Relaxed surfaces of NiGa (Pm-3m)

Miller indices refer to the conventional cell with roughly a = 2.9 Å. A slab's termination, or an adsorbate's site, needn't be the most stable one. Unless it was free, the lattice is the bulk crystal's, which may come from another functional.

A (110) slab with H2O added as an adsorbate (Ga8H2Ni8O), relaxed in RPBE with the first 8 atoms held:
19
Lattice="2.9452 4.1652 0 -2.9452 4.1652 0 0 0 20.2277" pbc="T T F"
Ga -1.473 4.165 5.58
Ga 1.473 4.165 5.58
Ni 0 2.083 5.828
Ni 0 6.248 5.828
Ga -1.473 2.083 7.785
Ga 1.473 2.083 7.785
Ni 0 0 7.897
Ni 0 4.165 7.897
Ni -0.001 2.083 9.837
Ni 0.001 6.248 9.837
Ga -1.473 4.167 9.961
Ga 1.473 4.164 9.961
Ni 0 0.001 11.922
Ni 0 4.164 11.922
Ga -1.471 6.248 12.187
Ga 1.472 6.248 12.168
H 0.599 1.32 16.118
O 1.2 2.083 16.111
H 0.599 2.845 16.118

A (110) slab with H2O added as an adsorbate (Ga8H2Ni8O), relaxed in RPBE with the first 8 atoms held:
19
Lattice="2.9452 4.1652 0 -2.9452 4.1652 0 0 0 20.2277" pbc="T T F"
Ga -1.473 4.165 5.58
Ga 1.473 4.165 5.58
Ni 0 2.083 5.828
Ni 0 6.248 5.828
Ga -1.473 2.083 7.785
Ga 1.473 2.083 7.785
Ni 0 0 7.897
Ni 0 4.165 7.897
Ni -0.004 2.073 9.834
Ni 0.004 6.238 9.834
Ga -1.473 4.16 9.963
Ga 1.473 4.151 9.963
Ni 0 4.152 11.923
Ni 0 8.317 11.923
Ga -1.473 6.235 12.194
Ga 1.473 6.235 12.165
H -2.234 5.105 16.092
H -0.711 5.105 16.092
O -1.473 5.708 16.101

A (110) slab with NH3 added as an adsorbate (Ga8H3NNi8), relaxed in RPBE with the first 8 atoms held:
20
Lattice="2.9452 4.1652 0 -2.9452 4.1652 0 0 0 20.2277" pbc="T T F"
Ga -1.473 4.165 5.58
Ga 1.473 4.165 5.58
Ni 0 2.083 5.828
Ni 0 6.248 5.828
Ga -1.473 2.083 7.785
Ga 1.473 2.083 7.785
Ni 0 0 7.897
Ni 0 4.165 7.897
Ni 0.001 2.088 9.836
Ni -0.001 6.253 9.836
Ga -1.473 4.17 9.962
Ga 1.473 4.171 9.962
Ni 0 0.009 11.922
Ni 0 4.174 11.922
Ga -1.473 2.091 12.181
Ga 1.473 2.091 12.173
H -2.286 3.973 16.108
H -0.659 3.973 16.108
N -1.473 3.487 16.495
H -1.473 3.713 17.493

A (110) slab with NH3 added as an adsorbate (Ga8H3NNi8), relaxed in RPBE with the first 8 atoms held:
20
Lattice="2.9452 4.1652 0 -2.9452 4.1652 0 0 0 20.2277" pbc="T T F"
Ga -1.473 4.165 5.58
Ga 1.473 4.165 5.58
Ni 0 2.083 5.828
Ni 0 6.248 5.828
Ga -1.473 2.083 7.785
Ga 1.473 2.083 7.785
Ni 0 0 7.897
Ni 0 4.165 7.897
Ni -0.005 2.079 9.848
Ni 0.006 6.244 9.846
Ga -1.472 4.165 9.946
Ga 1.473 4.157 9.947
Ni -0.001 4.159 11.899
Ni 0.002 8.324 11.899
Ga 1.473 6.241 12.147
Ga -1.471 6.241 12.27
N 1.447 2.116 14.876
H 0.876 2.905 15.186
H -0.552 6.399 15.245
H -1.894 5.419 15.256

A (110) slab with NH3 added as an adsorbate (Ga8H3NNi8), relaxed in RPBE with the first 8 atoms held:
20
Lattice="2.9452 4.1652 0 -2.9452 4.1652 0 0 0 20.2277" pbc="T T F"
Ga -1.473 4.165 5.58
Ga 1.473 4.165 5.58
Ni 0 2.083 5.828
Ni 0 6.248 5.828
Ga -1.473 2.083 7.785
Ga 1.473 2.083 7.785
Ni 0 0 7.897
Ni 0 4.165 7.897
Ni 0 2.019 9.812
Ni 0 6.312 9.808
Ga -1.395 4.165 10.013
Ga 1.394 4.165 10.013
Ni -2.945 4.164 11.891
Ga -1.468 6.244 12.059
Ga 1.473 6.245 12.059
Ni 0.003 4.159 12.223
N -0.04 4.159 14.428
H -1.012 4.152 14.745
H 0.431 3.336 14.813
H 0.418 4.99 14.809
